Relaxed structures: amorphous SiO2/HfO2 with an oxide layer of 75% Ba and 25% Al

Each slab has the added oxide between SiO2 below and HfO2 above. Learned potentials melted, quenched and relaxed it. DFT then relaxed only its middle, for up to 12 steps.

A slab (Al2Ba6Hf24O105Si24), relaxed in r2SCAN:
161
Lattice="10.5 0 0 0 10.5 0 0 0 29" pbc="T T F"
O 7.79 6.24 5.216
O 10.41 6.859 5.206
O 4.939 6.402 5.268
O 6.233 4.165 5.441
O 9.533 4.225 5.546
O 2.525 7.428 5.591
O 0.733 9.463 5.577
O 2.498 0.951 5.756
O 7.831 2.153 5.838
Si 6.339 5.727 5.771
Si 9.263 5.832 5.798
O 10.414 1.648 5.862
Si 0.988 7.881 5.926
O 5.089 1.95 6
Si 1.001 0.464 6.204
Si 6.422 2.822 6.309
Si 9.294 2.764 6.272
Si 3.802 6.824 6.383
Si 3.625 1.691 6.668
O 2.949 3.075 7.154
O 4.55 7.909 7.348
O 3.467 5.588 7.416
O 6.349 5.993 7.378
O 9.305 6.053 7.423
O 0.857 7.606 7.529
O 0.977 0.293 7.81
O 1.061 4.887 7.765
O 3.947 0.714 7.901
O 9.174 3.035 7.895
O 6.599 3.22 7.895
O 7.126 8.416 7.853
Si 2.572 4.368 8.028
Si 5.906 7.375 8.083
Si 0.24 6.236 8.159
O 9.079 9.995 8.541
O 6.504 0.295 8.646
Si 7.905 3.385 8.873
Si 7.565 9.588 8.872
Si 0.019 0.043 9.078
Si 5.021 0.755 9.129
O 2.814 3.846 9.567
O 8.057 4.841 9.566
O 5.605 7.176 9.649
O 0.227 6.402 9.747
O 4.902 2.235 9.858
O 0.522 9.3 9.948
O 0.03 1.335 10.088
O 7.802 2.301 10.065
O 4.636 10.14 10.237
O 7.407 8.968 10.408
Si 3.536 2.777 10.603
O 2.795 1.31 10.908
Si 6.37 7.777 10.933
Si 8.113 5.204 11.129
Si 0.387 6.266 11.357
Si 3.563 10.443 11.417
O 7.302 6.545 11.503
Si 0.963 9.152 11.481
O 2.56 9.167 11.454
Si 0.109 1.516 11.72
Si 7.648 2.326 11.687
O 9.558 5.423 11.789
O 1.653 5.484 11.868
O 7.48 3.957 11.981
O 0.318 7.771 12.002
O 3.605 3.479 12.065
O 9.083 1.757 12.247
O 5.483 8.208 12.152
O 0.433 10.483 12.317
O 6.567 1.484 12.441
O 0.973 2.665 12.411
Al 2.039 4.042 12.745
O 4.154 10.479 12.912
Al 4.522 8.821 13.506
Ba 7.928 9.865 13.469
O 3.056 8.009 14.021
Ba 7.282 5.41 14.22
Ba 5.107 2.096 14.521
O 1.976 4.529 14.49
O 5.803 8.796 14.71
O 9.941 8.881 14.777
O 9.666 5.762 15.008
O 4.881 6.03 14.964
Hf 2.974 6.515 15.214
Ba 1.048 0.339 15.362
O 7.907 0.846 15.689
O 9.902 2.671 15.671
O 7.279 3.423 15.676
O 3.473 0.784 15.764
Hf 0.349 4.456 15.85
Hf 9.695 7.586 16.113
Si 8.352 2.349 16.168
O 7.744 7.065 16.283
Hf 5.638 7.535 16.289
O 1.087 6.527 16.395
O 3.707 7.43 16.783
O 5.679 1.35 17.351
O 8.822 9.315 17.395
O 1.683 4.245 17.547
O 5.67 9.245 17.494
O 2.033 9.884 17.524
Hf 7.228 0.107 17.614
Hf 3.961 0.281 17.572
O 9.532 4.66 17.645
O 5.987 5.893 17.677
O 8.322 2.141 17.845
Hf 7.872 5.987 18.234
O 9.829 7.173 18.317
Hf 0.978 5.988 18.428
O 3.321 1.915 18.605
Ba 5.506 3.434 18.747
O 2.141 7.321 19.135
O 0.388 2.162 19.349
Hf 9.341 3.309 19.293
Hf 1.924 9.241 19.347
Hf 2.104 3.209 19.365
Hf 8.916 8.805 19.39
Ba 4.757 7.295 19.497
O 7.488 7.4 19.494
O 7.534 10.261 19.607
O 7.65 4.57 19.686
O 3.73 9.901 19.739
O 3.508 4.666 19.835
O 0.335 4.735 19.89
O 0.122 9.807 19.905
O 2.03 3.427 21.514
O 5.528 3.425 21.514
O 9.029 3.426 21.515
O 2.027 8.676 21.515
O 5.529 8.676 21.517
O 9.029 8.676 21.517
O 2.03 0.701 21.71
O 5.532 0.701 21.709
O 9.029 0.7 21.714
O 9.03 5.949 21.713
O 2.032 5.951 21.707
O 5.529 5.951 21.71
Hf 0.281 4.837 21.998
Hf 3.78 4.837 21.998
Hf 7.278 4.838 21.998
Hf 0.28 10.087 22.001
Hf 3.779 10.088 21.999
Hf 7.279 10.087 22.003
Hf 2.031 2.174 23.097
Hf 5.53 2.172 23.097
Hf 9.029 2.172 23.099
Hf 2.031 7.421 23.097
Hf 5.529 7.422 23.099
Hf 9.031 7.422 23.099
O 0.28 1.024 23.524
O 3.781 1.025 23.523
O 7.279 1.025 23.528
O 0.28 3.463 23.468
O 3.779 3.465 23.47
O 7.276 3.464 23.469
O 0.283 6.272 23.523
O 3.78 6.274 23.526
O 7.278 6.275 23.523
O 0.28 8.712 23.472
O 3.776 8.715 23.469
O 7.279 8.714 23.474

A slab (Al2Ba6Hf24O105Si24), relaxed in r2SCAN:
161
Lattice="10.5 0 0 0 10.5 0 0 0 29" pbc="T T F"
O 7.074 5.351 5.202
O 8.519 3.264 5.273
O 4.987 6.878 5.362
O 9.658 9.838 5.394
O 0.181 1.954 5.542
O 5.812 2.971 5.64
O 0.359 4.674 5.554
O 2.232 6.563 5.632
O 10.15 7.222 5.565
O 7.643 7.976 5.643
O 3.707 4.437 5.677
Si 7.146 3.866 5.871
Si 6.57 6.749 5.853
Si 9.993 3.36 5.965
Si 3.713 6.039 6.025
Si 0.732 6.16 6.134
Si 9.18 8.419 6.069
Si 0.029 0.477 6.193
O 3.584 1.677 6.285
Si 4.358 3.107 6.374
O 1.559 10.446 6.402
Si 2.772 0.63 7.244
O 6.54 6.491 7.441
O 7.267 3.893 7.495
O 9.779 0.637 7.638
O 9.819 3.483 7.576
O 3.912 6.239 7.629
O 9.44 8.628 7.689
O 0.684 6.24 7.764
O 3.672 9.899 7.845
O 4.418 3.445 7.944
O 2.139 1.494 8.472
Si 8.556 4.02 8.45
Si 5.299 6.483 8.453
Si 9.726 9.904 8.714
O 8.817 5.601 8.773
Si 10.339 6.157 9.132
O 5.207 8.009 9.067
Si 4.152 9.28 9.264
Si 4.47 3.868 9.471
O 5.369 5.268 9.549
O 8.458 9.939 9.643
O 0.64 10.183 9.582
O 8.428 3.065 9.736
Si 1.41 1.1 9.869
O 2.964 4.124 9.944
O 10.201 7.507 10.052
O 2.957 8.657 10.138
O 4.913 10.434 10.127
O 0.671 5.213 10.15
O 0.38 2.229 10.434
O 4.952 2.62 10.398
O 2.668 1.036 10.936
Si 2.07 4.998 10.935
Ba 7.129 8.297 10.901
Si 4.329 1.203 11.041
Si 9.409 2.679 10.982
O 2.938 6.329 11.242
Si 2.924 7.913 11.603
Si 10.403 7.874 11.634
O 8.829 1.45 11.853
O 9.354 4.041 11.866
O 9.621 9.233 11.86
O 7.26 5.742 12.105
O 1.395 8.161 12.186
O 1.81 4.272 12.329
O 4.814 1.201 12.542
O 9.756 6.664 12.533
Si 8.708 5.356 12.598
Si 8.866 10.494 12.595
O 3.973 8.445 12.651
O 7.4 9.957 12.854
Ba 6.124 3.383 13.407
Si 1.644 3.669 13.819
O 9.765 0.099 13.937
O 0.205 2.99 14.006
O 2.7 2.446 14.077
O 8.652 4.963 14.194
Ba 1.945 10.431 14.179
Ba 5.42 9.976 14.329
Al 9.363 3.521 14.956
O 2.091 4.691 15.002
O 8.24 2.193 15.147
O 4.857 4.013 15.54
Hf 8.991 0.444 15.785
Ba 9.607 7.109 15.819
Hf 3.297 3.019 15.955
O 3.584 8.99 15.954
O 3.841 1.127 16.102
O 7.496 9.728 16.127
Ba 3.805 6.424 16.271
O 0.241 9.925 16.264
O 9.952 4.098 16.463
Hf 3.794 10.137 17.524
O 2.149 3.55 17.644
O 1.416 6.402 17.603
O 9.026 0.805 17.845
O 5.705 0.699 17.912
O 6.05 5.86 17.863
O 1.997 0.822 17.985
Hf 0.46 4.648 18.005
O 9.118 8.638 17.967
O 8.944 5.766 18.069
O 5.331 8.69 18.169
Hf 7.214 9.782 18.235
Hf 0.469 9.872 18.315
O 2.35 8.88 18.434
Al 7.406 4.929 18.498
O 7.406 3.213 18.971
O 4.059 3.162 19.274
Hf 2.275 2.193 19.364
O 0.222 3.133 19.357
Hf 5.669 7.108 19.396
Hf 1.911 7.205 19.441
Hf 5.548 1.935 19.465
Hf 9.074 1.961 19.49
Hf 9.093 7.282 19.495
O 7.327 8.361 19.692
O 3.783 6.415 19.778
O 0.286 8.407 19.789
O 0.179 0.631 19.931
O 3.861 0.701 19.902
O 7.381 0.66 19.919
O 0.351 5.837 19.913
O 7.333 5.848 20.018
O 2.068 1.846 21.581
O 5.573 1.842 21.58
O 9.071 1.845 21.584
O 2.068 7.096 21.582
O 5.573 7.093 21.578
O 9.074 7.094 21.578
O 2.071 4.567 21.777
O 5.571 4.565 21.771
O 9.072 4.566 21.779
O 2.07 9.818 21.779
O 5.572 9.814 21.774
O 9.07 9.817 21.774
Hf 0.319 0.432 22.066
Hf 3.822 0.43 22.063
Hf 7.322 0.432 22.064
Hf 0.322 5.682 22.066
Hf 3.821 5.681 22.062
Hf 7.322 5.68 22.06
Hf 2.071 3.094 23.166
Hf 5.571 3.095 23.163
Hf 9.071 3.094 23.17
Hf 2.07 8.345 23.167
Hf 5.572 8.343 23.163
Hf 9.07 8.343 23.164
O 0.321 1.8 23.541
O 3.821 1.798 23.535
O 7.322 1.799 23.54
O 0.319 7.049 23.541
O 3.823 7.047 23.536
O 7.322 7.049 23.533
O 0.322 4.242 23.593
O 3.822 4.24 23.589
O 7.317 4.242 23.591
O 0.318 9.492 23.591
O 3.822 9.489 23.59
O 7.32 9.491 23.591

A slab (Al2Ba6Hf24O105Si24), relaxed in r2SCAN:
161
Lattice="10.5 0 0 0 10.5 0 0 0 29" pbc="T T F"
O 1.726 0.815 5.042
O 8.563 4.352 5.095
O 4.494 1.259 5.241
O 8.873 7.211 5.175
O 9.904 9.843 5.163
O 7.326 1.817 5.366
O 9.898 2.016 5.4
O 2.766 3.223 5.423
O 5.592 3.574 5.647
Si 0.227 0.651 5.704
Si 2.967 1.622 5.734
O 6.58 5.995 5.704
Si 8.563 2.838 5.781
Si 8.208 5.837 5.751
Si 5.797 2.002 5.909
O 1.761 5.754 5.928
Si 9.53 8.482 5.99
Si 2.728 4.519 6.377
Si 5.654 4.928 6.512
O 0.451 7.987 6.545
O 4.114 5.325 6.638
Si 1.43 6.865 7.079
O 8.553 8.902 7.204
O 0.432 0.506 7.32
O 2.876 1.287 7.328
O 8.64 5.703 7.322
O 8.455 3.114 7.395
O 5.712 1.647 7.479
O 2.737 7.598 7.709
O 2.188 3.916 7.792
O 6.353 4.644 7.959
Si 7.969 4.474 8.169
Si 1.719 0.686 8.303
O 0.811 6.047 8.331
O 6.681 10.021 8.622
Si 8.082 9.222 8.701
Si 5.905 0.959 8.94
O 1.864 9.692 8.892
Si 1.599 4.797 9.001
Si 2.566 8.302 9.228
O 4.422 0.597 9.46
O 9.152 10.124 9.54
O 1.508 1.58 9.61
O 8.435 4.367 9.643
O 7.917 7.828 9.559
O 3.993 8.613 9.928
O 0.616 3.991 9.961
O 2.808 5.341 9.954
O 6.487 2.028 10.059
Ba 5.39 5.875 10.335
O 1.754 7.53 10.453
Si 4.192 10.094 10.723
Si 1.557 1.106 11.165
Si 8.571 4.578 11.237
Si 8.228 7.505 11.175
Si 9.312 10.151 11.167
Si 2.374 6.253 11.308
O 2.801 0.132 11.445
O 9.041 6.102 11.361
Si 6.067 2.813 11.489
O 4.666 3.537 11.499
O 0.219 0.315 11.578
Si 0.73 3.844 11.575
O 7.11 4.137 11.709
O 9.279 8.617 11.703
O 8.063 0.377 11.831
O 5.337 9.999 11.754
O 6.835 7.28 11.878
O 1.566 2.523 12.008
O 9.682 3.702 12.018
O 1.376 5.231 12.133
O 3.637 6.53 12.211
O 6.372 2.015 12.868
Si 7.574 0.958 13.286
Ba 5.232 8.29 13.479
O 8.833 1.624 13.983
O 6.827 10.357 14.245
Ba 4.017 4.178 14.26
O 6.311 5.404 15.279
Ba 8.363 3.705 15.506
Ba 10.273 10.432 15.594
O 0.984 8.153 16.02
O 2.551 2.743 16.092
O 5.434 8.366 16.115
O 0.395 5.029 16.287
Hf 6.58 10.281 16.261
O 3.803 5.72 16.428
O 8.217 8.989 16.423
O 7.832 1.293 16.464
O 4.731 0.658 16.743
Hf 5.691 6.506 16.718
Al 1.018 3.426 16.753
Al 0.561 6.716 16.856
O 10.14 2.386 17.074
Ba 3.138 8.738 17.496
Hf 3.55 1.839 17.781
O 1.826 6.567 18.144
O 7.115 7.054 18.141
O 2.119 0.474 18.17
O 7.511 3.275 18.291
O 1.86 3.556 18.334
Hf 3.258 5.139 18.289
O 9.989 7.267 18.291
Hf 8.498 8.604 18.31
Hf 8.582 1.572 18.355
O 4.626 3.634 18.375
O 7.099 10.328 18.359
O 9.805 10.192 18.567
O 4.712 6.387 18.724
O 4.794 1.456 19.495
Hf 6.197 3.317 19.72
Hf 0.926 0.193 19.782
O 10.049 1.891 19.81
O 4.908 8.777 19.797
Hf 0.77 6.742 19.885
Hf 6.135 7.086 19.931
Hf 0.713 3.473 20.017
O 10.139 5.119 20.022
Hf 5.919 10.435 19.979
O 1.541 8.742 20.181
O 7.329 1.65 20.334
O 2.263 5.266 20.333
O 7.546 8.623 20.328
O 6.81 5.169 20.359
O 2.044 1.786 20.455
O 0.9 3.458 22.019
O 6.15 3.459 22.025
O 0.898 6.96 22.02
O 6.148 6.961 22.025
O 0.898 10.458 22.02
O 6.147 10.46 22.026
O 3.429 3.459 22.219
O 8.677 3.46 22.222
O 3.427 6.959 22.219
O 8.675 6.962 22.223
O 3.426 10.46 22.22
O 8.675 10.46 22.223
Hf 2.315 1.71 22.503
Hf 7.564 1.711 22.511
Hf 2.316 5.208 22.504
Hf 7.566 5.21 22.509
Hf 2.314 8.709 22.504
Hf 7.562 8.711 22.512
Hf 4.901 3.458 23.609
Hf 10.153 3.459 23.607
Hf 4.898 6.958 23.609
Hf 10.151 6.96 23.607
Hf 4.898 10.459 23.61
Hf 10.151 10.459 23.607
O 0.946 1.71 23.975
O 3.753 1.71 24.032
O 6.195 1.709 23.982
O 9.006 1.71 24.035
O 0.947 5.207 23.975
O 3.755 5.209 24.033
O 6.195 5.209 23.98
O 9.007 5.212 24.035
O 0.946 8.71 23.978
O 3.753 8.709 24.031
O 6.194 8.709 23.985
O 9.006 8.711 24.036

A slab (Al2Ba6Hf24O105Si24), relaxed in r2SCAN:
161
Lattice="10.5 0 0 0 10.5 0 0 0 29" pbc="T T F"
O 9.453 1.031 5.144
O 0.976 9.902 5.136
O 2.692 1.472 5.156
O 9.105 8.671 5.343
O 3.424 9.337 5.329
O 3.265 4.152 5.379
O 4.354 6.725 5.402
O 8.498 3.562 5.526
Si 9.963 10.041 5.655
O 0.69 3.065 5.774
O 5.934 4.643 5.814
Si 2.359 10.477 5.751
Si 9.647 2.476 5.939
Si 2.338 2.895 5.907
O 8.193 6.123 5.87
Si 4.397 5.188 6.017
Si 4.208 8.184 6.149
Si 7.524 4.675 6.254
O 5.645 8.907 6.428
Si 8.807 7.499 6.476
O 10.143 7.243 7.339
O 9.979 10.101 7.278
O 2.252 0.192 7.383
O 9.347 2.107 7.502
O 2.799 2.696 7.463
O 3.351 7.867 7.502
O 7.481 0.161 7.629
O 3.961 5.355 7.585
O 7.769 8.031 7.583
Si 6.704 9.219 7.613
O 7.533 4.379 7.84
Si 9.003 0.622 8.059
Si 2.952 1.328 8.328
Si 3.072 6.487 8.338
O 1.5 6.109 8.471
O 4.458 0.77 8.591
Si 10.468 6.656 8.81
O 6.01 8.91 9.026
Si 7.647 5.257 9.219
O 9.237 5.661 9.174
O 6.504 6.395 9.352
O 1.91 1.579 9.515
O 9.356 0.658 9.616
O 3.953 6.7 9.716
Si 5.386 7.631 9.905
Si 4.622 0.035 10.155
O 0.001 7.591 10.161
O 4.187 9.009 10.384
O 7.534 4.253 10.524
O 6.056 0.544 10.743
Si 9.72 1.003 11.123
Si 2.059 1.456 11.099
O 3.537 0.765 11.263
O 5.899 7.607 11.473
O 0.741 0.531 11.552
O 9.712 2.547 11.605
O 0.496 5.603 11.719
Si 10.156 7.002 11.701
O 2.163 2.867 11.83
O 8.418 0.347 11.906
O 8.502 6.89 11.939
Si 6.87 0.895 12.083
Si 7.293 4.083 12.101
Ba 2.875 7.481 12.115
O 6.65 2.547 12.315
Al 1.516 4.395 12.503
Si 6.959 6.952 12.501
O 6.453 5.371 12.675
O 0.227 8.024 12.803
Si 9.676 2.916 13.23
O 8.492 4.073 13.209
O 6.293 0.187 13.411
O 2.836 5.104 13.353
O 0.49 3.666 13.727
Ba 4.206 2.129 13.752
O 6.862 7.909 13.831
O 4.036 8.841 13.822
O 9.192 1.705 14.145
Ba 9.159 9.532 14.155
Al 5.647 9.214 14.28
O 2.192 1.422 15.253
Ba 2.423 4.324 15.687
Ba 2.726 9.273 15.784
Ba 7.786 3.084 15.871
O 5.088 3.102 15.995
O 5.494 9.776 15.963
Si 0.924 1.377 16.217
O 0.164 10.415 16.155
O 0.155 2.799 16.336
O 4.044 1.149 17.849
O 6.598 1.364 17.844
O 3.92 4.902 17.844
O 3.976 8.164 17.813
O 1.379 1.237 17.861
O 6.465 4.801 17.907
O 9.206 4.796 17.9
O 1.241 8.208 17.933
O 9.254 8.233 17.892
Hf 5.125 2.981 17.981
O 1.206 4.874 18
O 6.488 8.137 17.997
Hf 5.33 10.001 17.989
O 9.323 1.31 18.087
Hf 10.373 9.963 18.285
Hf 10.39 3.117 18.388
Hf 5.179 6.509 18.351
Hf 10.376 6.532 18.415
Hf 2.715 1.196 19.447
Hf 7.804 1.294 19.484
O 3.681 3.013 19.519
Hf 7.75 4.749 19.476
Hf 2.617 4.776 19.474
Hf 2.628 8.265 19.453
Hf 7.82 8.274 19.471
O 3.765 9.944 19.607
O 8.951 9.98 19.723
O 8.921 3.082 19.784
O 3.733 6.528 19.788
O 8.943 6.515 19.783
O 6.456 10.048 19.816
O 1.207 3.014 19.915
O 6.408 3.025 19.875
O 1.205 10.034 19.866
O 1.177 6.541 19.952
O 6.419 6.473 19.957
O 2.331 1.272 21.591
O 7.581 1.271 21.593
O 2.33 4.765 21.589
O 7.58 4.768 21.594
O 2.329 8.271 21.587
O 7.578 8.269 21.592
O 5.052 1.266 21.781
O 10.303 1.274 21.788
O 5.052 4.763 21.786
O 10.301 4.769 21.785
O 5.051 8.265 21.783
O 10.301 8.271 21.787
Hf 0.92 3.022 22.075
Hf 6.17 3.016 22.074
Hf 0.915 6.519 22.071
Hf 6.166 6.515 22.075
Hf 0.917 10.022 22.073
Hf 6.168 10.017 22.074
Hf 3.584 1.265 23.175
Hf 8.833 1.271 23.178
Hf 3.581 4.763 23.175
Hf 8.833 4.768 23.178
Hf 3.579 8.265 23.172
Hf 8.829 8.268 23.177
O 2.285 6.52 23.542
O 7.535 6.522 23.549
O 2.287 10.017 23.546
O 7.536 10.019 23.549
O 2.289 3.02 23.551
O 4.731 3.012 23.6
O 7.538 3.019 23.551
O 9.981 3.022 23.604
O 4.726 6.513 23.599
O 9.977 6.518 23.6
O 4.729 10.015 23.596
O 9.978 10.021 23.599

A slab (Al2Ba6Hf24O105Si24), relaxed in r2SCAN:
161
Lattice="10.5 0 0 0 10.5 0 0 0 30" pbc="T T F"
O 9.097 1.572 5.495
O 8.231 4.339 5.583
O 7.171 6.848 5.585
O 8.261 9.441 5.64
O 0.413 10.182 5.884
Si 9.341 0.075 6.146
O 3.192 10.084 6.235
Si 8.939 3.014 6.286
O 5.529 4.785 6.255
Si 7.1 5.345 6.265
Si 7.196 8.347 6.272
O 5.653 8.899 6.29
O 5.599 0.946 6.469
O 2.897 3.779 6.708
O 10.487 3.394 6.797
Si 4.717 10.113 6.855
Si 1.708 10.411 6.867
O 1.726 1.472 7.306
O 7.702 2.66 7.31
Si 4.393 4.19 7.313
Si 1.526 3.075 7.371
Si 6.295 1.896 7.607
O 9.164 0.213 7.763
O 7.541 5.536 7.824
O 7.702 8.119 7.802
O 5.116 2.912 8.009
O 1.435 9.415 8.124
O 4.138 5.215 8.546
O 4.487 10.1 8.464
O 6.744 0.899 8.799
Si 7.386 6.855 8.768
O 1.603 3.578 8.904
Si 8.28 0.438 9.084
O 3.068 7.688 9.065
O 5.848 6.997 9.267
Si 4.201 6.609 9.411
Si 1.903 9.078 9.662
O 9.203 1.49 9.933
O 8.477 6.667 9.911
O 8.159 9.626 10.078
Si 4.565 10.253 10.089
O 1.036 0.099 10.187
O 4.802 1.275 10.533
Si 1.882 3.615 10.46
O 0.788 8.137 10.454
O 3.198 9.594 10.622
Si 0.082 1.189 10.769
O 3.432 3.392 10.832
O 5.713 9.46 11.023
O 1.533 5.068 11.079
O 3.93 6.291 11.051
O 0.847 2.589 11.163
Si 7.285 9.255 11.375
Si 8.305 6.434 11.489
Si 4.464 2.419 11.62
O 7.573 5.074 11.842
O 7.341 7.708 11.932
Si 2.629 5.831 11.992
Si 0.44 7.751 11.97
O 9.788 6.59 12.117
O 5.781 3.162 12.187
O 10.068 0.89 12.296
O 1.857 7.201 12.562
O 7.847 10.036 12.689
O 3.575 1.754 12.792
O 10.323 8.913 12.95
Si 6.912 4.087 13.005
Ba 4.618 7.879 13.138
Si 9.398 10.238 13.194
O 3.122 5.161 13.329
O 8.108 3.29 13.727
Ba 0.122 2.789 14.038
O 3.282 9.776 14.035
O 6.167 4.998 14.111
Si 3.53 0.865 14.168
O 9.495 0.286 14.684
O 4.975 1.136 14.852
O 2.328 1.541 15.05
Ba 4.1 3.961 15.262
Ba 1.818 9.767 16.235
Ba 7.576 3.995 16.292
O 7.199 0.12 16.351
Al 8.907 0.478 16.408
Al 5.55 0.687 16.448
Ba 7.714 7.856 16.39
O 9.584 2.104 16.768
O 5.408 5.853 16.835
O 9.431 5.936 16.78
O 9.788 9.522 16.953
O 5.26 2.317 17.155
O 4.526 9.885 17.18
O 0.918 4.098 18.631
Hf 10.032 5.897 18.583
O 0.882 0.626 18.689
O 8.749 0.614 18.701
O 8.92 4.112 18.66
Hf 5.186 5.938 18.726
O 0.931 7.749 18.658
O 8.879 7.69 18.724
O 6.321 7.767 18.689
Hf 9.979 2.373 18.772
O 6.375 4.186 18.814
Hf 4.95 9.276 19.03
Hf 9.978 9.399 18.98
O 5.875 0.663 19.087
Hf 5.053 2.633 19.086
O 3.812 4.477 19.206
O 3.788 7.375 19.205
O 3.275 2.154 19.924
O 3.273 9.657 20.061
Hf 2.112 4.038 20.19
Hf 2.129 7.777 20.231
Hf 2.005 0.683 20.33
Hf 7.485 0.654 20.326
Hf 7.589 7.634 20.344
O 8.685 2.374 20.441
Hf 7.691 4.196 20.35
O 8.825 5.91 20.425
O 8.642 9.425 20.56
O 0.852 2.431 20.744
O 1.327 5.909 20.671
O 6.219 5.963 20.731
O 6.175 2.501 20.815
O 6.128 9.317 20.804
O 0.835 9.395 20.759
O 2.094 0.666 22.43
O 7.346 0.674 22.437
O 2.096 4.17 22.431
O 7.346 4.164 22.436
O 2.096 7.668 22.435
O 7.345 7.668 22.436
O 4.818 0.67 22.626
O 10.067 0.668 22.625
O 4.818 4.168 22.629
O 10.068 4.17 22.628
O 4.819 7.668 22.63
O 10.067 7.669 22.629
Hf 0.682 2.419 22.912
Hf 5.936 2.419 22.922
Hf 0.684 5.92 22.917
Hf 5.933 5.917 22.919
Hf 0.683 9.419 22.916
Hf 5.933 9.42 22.917
Hf 3.346 0.667 24.015
Hf 8.599 0.668 24.02
Hf 3.346 4.166 24.018
Hf 8.599 4.167 24.021
Hf 3.347 7.667 24.019
Hf 8.598 7.668 24.02
O 2.052 2.419 24.385
O 4.494 2.416 24.444
O 7.303 2.421 24.399
O 9.747 2.417 24.441
O 2.052 5.919 24.392
O 4.494 5.917 24.444
O 7.303 5.92 24.392
O 9.745 5.918 24.443
O 2.053 9.422 24.39
O 4.493 9.418 24.441
O 7.303 9.422 24.39
O 9.745 9.419 24.443

A slab (Al2Ba6Hf24O105Si24), relaxed in r2SCAN:
161
Lattice="10.5 0 0 0 10.5 0 0 0 30" pbc="T T F"
O 8.393 4.509 5.422
O 8.244 7.063 5.412
O 7.973 9.884 5.496
O 0.347 5.81 5.633
O 7.394 2.097 5.764
O 5.726 4.216 5.897
O 3.001 4.612 5.926
Si 9.213 5.822 5.948
O 9.852 1.128 6.1
Si 7.237 3.66 6.2
Si 8.248 0.815 6.272
O 0.649 3.451 6.343
Si 8.273 8.459 6.253
Si 1.443 4.853 6.436
O 4.195 2.248 6.533
Si 4.308 3.884 6.62
O 9.821 8.393 6.69
Si 0.405 1.994 6.98
O 1.873 1.411 7.231
O 1.326 9.439 7.5
Si 3.43 1.327 7.62
O 9.158 5.789 7.575
O 7.431 8.527 7.668
O 3.8 10.243 7.725
O 7.784 0.582 7.826
O 7.485 3.846 7.813
O 1.698 5.361 7.967
Si 0.031 8.687 8.093
O 4.382 4.26 8.224
O 3.086 7.684 8.287
Si 2.68 9.255 8.348
O 10.147 2.132 8.376
Si 8.338 4.94 8.671
Si 7.905 9.722 8.707
Si 1.965 6.646 8.906
O 0.535 7.417 8.963
O 9.495 9.501 9.037
O 3.798 1.893 9.093
Si 4.619 3.228 9.531
O 7.444 5.987 9.511
O 9.304 4.124 9.736
O 6.819 10.27 9.78
O 6.084 2.535 9.874
Si 9.761 2.554 9.874
O 2.39 9.623 9.875
O 8.478 1.73 10.443
O 2.258 6.231 10.407
Si 6.938 1.295 10.453
O 0.437 2.271 10.946
O 4.196 3.887 10.951
Si 7.089 6.555 11.025
O 6.971 8.236 11.023
O 5.562 6.07 11.269
O 4.561 9.499 11.43
Si 2.945 9.602 11.387
Si 6.144 9.478 11.784
O 6.472 0.667 11.891
O 2.4 0.501 11.975
Si 2.106 6.677 11.972
Si 4.624 5.049 12.077
O 8.18 6.114 12.064
O 2.358 8.301 12.141
Si 0.976 1.379 12.292
O 3.302 5.811 12.612
O 0.746 6.42 12.733
O 10.385 0.358 12.834
Ba 9.35 8.391 12.91
Ba 9.796 4.397 13.173
O 6.504 9.126 13.329
O 1.477 2.453 13.361
O 5.271 4.432 13.421
Ba 4.166 1.815 13.675
O 5.103 7.153 14.395
Si 5.667 8.631 14.662
Al 5.021 5.488 14.928
O 4.417 9.661 14.909
O 8.796 7.647 15.086
Ba 0.512 0.965 15.548
O 3.402 5.175 15.539
Ba 1.995 7.396 15.499
O 9.823 3.559 15.553
O 4.216 2.439 15.934
O 6.44 8.858 16.073
O 6.091 5.292 16.294
O 0.116 9.065 16.517
Al 3.358 3.786 16.595
Si 0.163 4.169 16.752
Hf 8.629 8.413 16.834
O 1.603 3.276 16.904
O 0.556 5.72 16.874
O 2.596 9.787 16.874
Hf 4.541 9.529 17.079
Ba 6.477 2.578 17.304
O 8.369 10.35 17.459
O 4.343 4.267 18.038
O 0.326 0.874 18.136
Hf 5.812 5.991 18.133
O 4.657 7.81 18.132
O 5.141 0.478 18.227
O 9.975 3.861 18.232
O 7.417 7.269 18.18
Hf 1.099 9.343 18.325
O 2.09 7.506 18.375
O 9.936 7.821 18.623
Hf 1.097 2.531 18.977
Hf 0.763 6.134 19.022
O 7.102 4.735 19.057
Hf 8.939 0.394 19.266
O 7.94 2.079 19.356
O 1.895 4.456 19.377
O 2.805 9.728 19.541
O 2.844 2.05 19.637
Hf 8.657 3.847 19.933
Hf 4.295 0.589 20.044
Hf 3.795 4.017 19.988
Hf 8.321 7.487 20.003
O 4.624 5.984 20.089
Hf 3.518 7.835 20.055
O 8.01 9.416 20.196
O 0.11 9.908 20.181
O 9.678 5.725 20.297
O 5.118 2.5 20.418
O 10.401 2.459 20.49
O 1.682 6.798 20.745
O 4.973 9.318 20.749
O 7.083 6.819 21.473
O 9.434 7.795 21.78
O 8.81 3.732 21.921
O 3.74 4.197 22.047
Hf 10.165 9.727 22.121
O 3.757 0.818 22.206
O 6.371 0.816 22.156
O 9.078 0.92 22.184
O 6.268 4.263 22.165
O 3.807 7.667 22.171
O 0.986 4.29 22.39
Hf 0.316 6.286 22.372
Hf 5.247 2.544 22.542
Hf 10.415 2.488 22.649
Hf 5.353 6.077 22.572
O 1.058 0.631 22.714
O 1.079 8.235 22.919
Hf 5.154 9.757 22.885
Hf 7.929 7.499 23.244
O 5.953 8.025 23.374
Hf 7.84 4.191 23.568
O 9.232 5.923 23.58
Hf 7.707 0.877 23.721
Hf 2.533 4.293 23.692
O 8.668 9.398 23.683
Hf 2.774 7.64 23.829
Hf 2.633 1.013 23.853
O 3.88 2.614 24.083
O 6.601 2.63 24.05
O 3.959 5.905 24.091
O 6.802 5.865 24.07
O 1.504 6.048 24.133
O 9.076 2.547 24.202
O 1.403 2.623 24.255
O 3.334 9.595 24.277
O 6.091 10.434 24.46
